Relaxed structures: R-3m Y2C(0001) on P63/mmc Ti2AlC(0001)

9 cells of Y2C(0001) on 13 of Ti2AlC(0001), with [2-1-10] along [7-5-20]; the film is strained by +1.6% and +1.6% in the plane and −0.9% along its normal. The learned potential PET-MAD placed the film on the substrate, for up to three pairs of terminations. DFT then relaxed up to 6 Å on each side of the interface, with the rest of the substrate held and the rest of the film rigid, and the same atoms of each slab alone.

The interface (26 Al, 44 C, 52 Ti and 36 Y atoms), relaxed in r2SCAN+rVV10:
158
Lattice="-3.052 10.5724 0 -7.63 -7.9293 0 0 0 38.4" pbc="T T F"
Al -7.624 -6.169 7.665
Al -6.098 -3.526 7.665
Al -7.624 -0.883 7.665
Al -4.572 -0.883 7.665
Al -1.52 -0.883 7.665
Al -9.15 1.76 7.665
Al -6.098 1.76 7.665
Al -3.046 1.76 7.665
Al -7.624 4.403 7.665
Al -4.572 4.403 7.665
Al -1.52 4.403 7.665
Al -6.098 7.046 7.665
Al -3.046 7.046 7.665
Ti -7.629 -4.406 9.898
Ti -4.577 -4.406 9.898
Ti -9.155 -1.762 9.898
Ti -6.103 -1.763 9.898
Ti -3.051 -1.762 9.898
Ti -7.629 0.881 9.898
Ti -4.577 0.881 9.898
Ti -1.525 0.881 9.898
Ti -9.155 3.524 9.898
Ti -6.103 3.524 9.898
Ti -3.051 3.524 9.898
Ti -4.577 6.167 9.898
Ti -3.051 8.81 9.898
C -6.103 -5.287 11.061
C -7.629 -2.644 11.061
C -4.577 -2.644 11.061
C -9.155 -0.001 11.061
C -6.103 -0.001 11.061
C -3.051 -0.001 11.061
C -7.629 2.642 11.061
C -4.577 2.642 11.061
C -1.525 2.642 11.061
C -6.103 5.285 11.061
C -3.051 5.285 11.061
C -4.577 7.929 11.061
C -3.051 10.572 11.061
Ti -7.629 -6.168 12.207
Ti -6.103 -3.525 12.207
Ti -7.629 -0.882 12.207
Ti -4.577 -0.881 12.207
Ti -1.525 -0.881 12.207
Ti -9.155 1.762 12.207
Ti -6.103 1.762 12.207
Ti -3.051 1.762 12.207
Ti -7.629 4.405 12.207
Ti -4.577 4.405 12.207
Ti -1.525 4.405 12.207
Ti -6.103 7.048 12.207
Ti -3.051 7.048 12.207
Al -7.63 -4.405 14.456
Al -4.578 -4.405 14.456
Al -9.156 -1.762 14.456
Al -6.104 -1.762 14.456
Al -3.052 -1.762 14.456
Al -7.63 0.881 14.456
Al -4.578 0.881 14.456
Al -1.526 0.881 14.456
Al -9.156 3.524 14.456
Al -6.104 3.524 14.456
Al -3.052 3.524 14.456
Al -4.578 6.167 14.456
Al -3.052 8.81 14.456
Ti -7.627 -6.163 16.716
Ti -6.105 -3.514 16.726
Ti -7.638 -0.875 16.727
Ti -4.58 -0.884 16.728
Ti -1.525 -0.884 16.726
Ti -9.156 1.765 16.727
Ti -6.11 1.759 16.727
Ti -3.055 1.757 16.715
Ti -7.631 4.411 16.728
Ti -4.59 4.405 16.723
Ti -1.534 4.41 16.714
Ti -6.109 7.051 16.736
Ti -3.063 7.052 16.726
C -6.11 -5.277 17.88
C -7.644 -2.632 17.877
C -4.584 -2.635 17.896
C -9.161 0.005 17.881
C -6.113 0.003 17.882
C -3.049 -0.001 17.88
C -10.673 2.648 17.878
C -7.633 2.642 17.882
C -4.585 2.632 17.875
C -1.529 2.646 17.867
C -6.113 5.282 17.892
C -3.064 5.283 17.877
C -4.578 7.929 17.894
Ti -7.649 -4.383 18.99
Ti -4.591 -4.393 19.018
Ti -9.194 -1.761 19.005
Ti -6.131 -1.751 19.017
Ti -3.042 -1.759 19.021
Ti -7.64 0.88 19.042
Ti -4.568 0.857 19.008
Ti -1.503 0.888 18.988
Ti -9.143 3.547 19.014
Ti -6.104 3.5 19.018
Ti -3.063 3.501 18.985
Ti -4.592 6.149 19.016
Ti -3.044 8.823 19.019
Y -7.187 -4.782 22.041
Y -4.643 -2.139 22.001
Y -8.212 -1.266 22.014
Y -2.107 0.52 22.036
Y -5.647 1.389 22.008
Y -9.227 2.288 22.007
Y -3.108 4.038 22.043
Y -6.669 4.923 22
Y -4.14 7.562 22.002
C -6.684 -2.702 23.402
C -4.109 -0.081 23.395
C -7.691 0.804 23.364
C -1.588 2.567 23.425
C -5.159 3.436 23.395
C -8.715 4.35 23.395
C -2.625 6.077 23.401
C -6.172 6.975 23.396
C -3.608 9.61 23.391
Y -7.689 -6.831 24.701
Y -5.146 -4.177 24.691
Y -8.71 -3.299 24.706
Y -2.6 -1.547 24.688
Y -6.163 -0.658 24.679
Y -9.726 0.218 24.678
Y -3.628 1.982 24.702
Y -7.187 2.863 24.676
Y -4.652 5.506 24.691
Y -6.663 -2.66 28.053
Y -4.12 -0.016 28.053
Y -7.681 0.865 28.053
Y -1.577 2.627 28.053
Y -5.137 3.508 28.053
Y -8.698 4.389 28.053
Y -2.594 6.151 28.053
Y -6.154 7.032 28.053
Y -3.611 9.675 28.053
C -7.683 -6.776 29.433
C -5.14 -4.132 29.433
C -8.701 -3.251 29.433
C -2.597 -1.489 29.433
C -6.157 -0.608 29.433
C -9.718 0.273 29.433
C -3.614 2.035 29.433
C -7.175 2.916 29.433
C -4.631 5.559 29.433
Y -7.172 -4.719 30.697
Y -4.629 -2.076 30.697
Y -8.19 -1.195 30.697
Y -2.086 0.567 30.697
Y -5.646 1.448 30.697
Y -9.207 2.329 30.697
Y -3.103 4.092 30.697
Y -6.664 4.973 30.697
Y -4.12 7.616 30.697

The strained slab of R-3m Y2C(0001) alone (18 C and 36 Y atoms), relaxed in r2SCAN+rVV10:
54
Lattice="-3.052 10.5724 0 -7.63 -7.9293 0 0 0 22.4" pbc="T T F"
Y -7.201 -4.779 6.951
Y -4.657 -2.135 6.951
Y -8.218 -1.255 6.951
Y -2.114 0.508 6.951
Y -5.675 1.389 6.951
Y -9.236 2.27 6.951
Y -3.132 4.032 6.951
Y -6.692 4.913 6.951
Y -4.149 7.556 6.951
C -6.691 -2.716 8.132
C -4.147 -0.073 8.132
C -7.708 0.808 8.132
C -1.604 2.57 8.132
C -5.165 3.451 8.132
C -8.725 4.332 8.132
C -2.621 6.094 8.132
C -6.182 6.975 8.132
C -3.639 9.618 8.132
Y -7.708 -6.829 9.591
Y -5.165 -4.186 9.591
Y -8.725 -3.305 9.591
Y -2.621 -1.543 9.591
Y -6.182 -0.662 9.591
Y -9.743 0.219 9.591
Y -3.639 1.981 9.591
Y -7.2 2.862 9.591
Y -4.656 5.505 9.591
Y -6.695 -2.707 12.878
Y -4.152 -0.064 12.878
Y -7.713 0.817 12.878
Y -1.609 2.579 12.878
Y -5.169 3.46 12.878
Y -8.73 4.341 12.878
Y -2.626 6.103 12.878
Y -6.187 6.984 12.878
Y -3.643 9.627 12.878
C -7.716 -6.823 14.258
C -5.172 -4.18 14.258
C -8.733 -3.299 14.258
C -2.629 -1.537 14.258
C -6.19 -0.656 14.258
C -9.75 0.225 14.258
C -3.646 1.987 14.258
C -7.207 2.868 14.258
C -4.664 5.511 14.258
Y -7.205 -4.766 15.522
Y -4.661 -2.123 15.522
Y -8.222 -1.242 15.522
Y -2.118 0.52 15.522
Y -5.679 1.401 15.522
Y -9.239 2.282 15.522
Y -3.135 4.044 15.522
Y -6.696 4.925 15.522
Y -4.152 7.568 15.522

The interface (26 Al, 44 C, 52 Ti and 36 Y atoms), relaxed in r2SCAN+rVV10:
158
Lattice="-3.052 10.5724 0 -7.63 -7.9293 0 0 0 35.84" pbc="T T F"
Ti -7.629 -6.17 6.511
Ti -6.103 -3.527 6.511
Ti -7.629 -0.884 6.511
Ti -4.577 -0.884 6.511
Ti -1.525 -0.883 6.511
Ti -9.155 1.76 6.511
Ti -6.103 1.76 6.511
Ti -3.051 1.76 6.511
Ti -7.629 4.403 6.511
Ti -4.577 4.403 6.511
Ti -1.525 4.403 6.511
Ti -6.103 7.046 6.511
Ti -3.051 7.046 6.511
C -6.102 -5.289 7.662
C -7.628 -2.646 7.662
C -4.576 -2.646 7.662
C -9.154 -0.003 7.662
C -6.102 -0.003 7.662
C -3.05 -0.003 7.662
C -10.68 2.64 7.662
C -7.628 2.64 7.662
C -4.576 2.64 7.662
C -1.524 2.64 7.662
C -6.102 5.283 7.662
C -3.05 5.283 7.662
C -4.576 7.926 7.662
Ti -7.627 -4.408 8.81
Ti -4.575 -4.408 8.81
Ti -9.153 -1.765 8.81
Ti -6.101 -1.765 8.81
Ti -3.049 -1.765 8.81
Ti -7.627 0.878 8.81
Ti -4.575 0.878 8.81
Ti -1.523 0.878 8.81
Ti -9.153 3.522 8.81
Ti -6.101 3.522 8.81
Ti -3.049 3.522 8.81
Ti -4.575 6.165 8.81
Ti -3.049 8.808 8.81
Al -7.63 -6.167 11.068
Al -6.104 -3.524 11.068
Al -7.63 -0.881 11.068
Al -4.578 -0.881 11.068
Al -1.526 -0.881 11.068
Al -9.156 1.762 11.068
Al -6.104 1.762 11.068
Al -3.052 1.762 11.068
Al -7.63 4.405 11.068
Al -4.578 4.405 11.068
Al -1.526 4.405 11.068
Al -6.104 7.048 11.068
Al -3.052 7.048 11.068
Ti -7.653 -4.41 13.318
Ti -4.579 -4.392 13.303
Ti -9.163 -1.768 13.35
Ti -6.118 -1.75 13.349
Ti -7.618 0.865 13.343
Ti -9.161 3.501 13.298
Ti -6.075 3.517 13.324
Ti -4.567 6.172 13.345
Ti -3.06 8.786 13.35
Ti -3.059 -1.762 13.366
Ti -4.573 0.876 13.379
Ti -1.54 0.853 13.355
Ti -3.049 3.514 13.358
C -6.116 -5.294 14.409
C -7.61 2.638 14.442
C -6.086 5.296 14.449
C -7.653 -2.637 14.485
C -4.601 -2.638 14.484
C -9.157 -0.016 14.498
C -6.11 0.011 14.526
C -3.054 -0.02 14.541
C -4.554 2.648 14.52
C -1.523 2.622 14.491
C -3.043 5.287 14.509
C -4.581 7.913 14.518
C -3.055 10.533 14.474
Ti -7.628 4.423 15.518
Ti -7.601 -6.211 15.579
Ti -6.148 -3.544 15.575
Ti -9.124 1.756 15.593
Ti -4.564 4.436 15.641
Ti -1.521 4.386 15.647
Ti -6.144 7.037 15.629
Ti -7.649 -0.879 15.669
Ti -4.614 -0.889 15.677
Ti -1.516 -0.928 15.682
Ti -3.017 1.749 15.682
Ti -6.091 1.81 15.659
Ti -3.043 7.041 15.678
Al -4.829 -4.425 17.728
Al -8.92 3.51 17.685
Al -7.705 -4.764 17.861
Al -6.152 3.893 17.86
Al -6.248 -1.923 17.958
Al -3.343 -1.783 18.022
Al -1.37 0.67 17.988
Al -4.5 0.931 18.043
Al -7.392 1.036 17.977
Al -3.098 3.419 17.997
Al -4.809 6.483 18.04
Al -2.72 8.909 18.008
Al -9.162 -1.936 18.053
Y -7.601 -3.488 20.632
Y -8.612 -0.072 20.633
Y -6.022 2.537 20.628
Y -9.697 3.466 20.602
Y -3.51 5.252 20.619
Y -6.992 6.174 20.613
Y -4.533 8.791 20.608
Y -5.027 -0.875 20.666
Y -2.542 1.746 20.661
C -6.056 -5.016 21.937
C -3.507 -2.371 22.01
C -7.067 -1.494 22.028
C -0.988 0.276 22.007
C -8.104 2.018 21.974
C -1.983 3.792 22.016
C -5.546 4.652 21.986
C -3.009 7.308 22.021
C -4.537 1.142 22.052
Y -7.588 4.084 23.233
Y -8.078 -5.591 23.273
Y -5.538 -2.97 23.278
Y -9.118 -2.076 23.299
Y -2.997 -0.325 23.321
Y -6.591 0.57 23.312
Y -10.134 1.438 23.274
Y -4.022 3.218 23.306
Y -5.027 6.722 23.281
Y -6.049 -4.968 26.665
Y -3.505 -2.325 26.665
Y -7.066 -1.444 26.665
Y -0.962 0.318 26.665
Y -4.523 1.199 26.665
Y -8.083 2.08 26.665
Y -1.979 3.842 26.665
Y -5.54 4.723 26.665
Y -2.997 7.367 26.665
C -8.086 -5.56 28.044
C -5.543 -2.917 28.044
C -9.104 -2.036 28.044
C -2.999 -0.274 28.044
C -6.56 0.607 28.044
C -10.121 1.488 28.044
C -4.017 3.251 28.044
C -7.578 4.132 28.044
C -5.034 6.775 28.044
Y -7.575 -3.503 29.309
Y -5.032 -0.86 29.309
Y -8.592 0.021 29.309
Y -2.488 1.783 29.309
Y -6.049 2.664 29.309
Y -9.61 3.545 29.309
Y -3.506 5.307 29.309
Y -7.066 6.188 29.309
Y -4.523 8.832 29.309
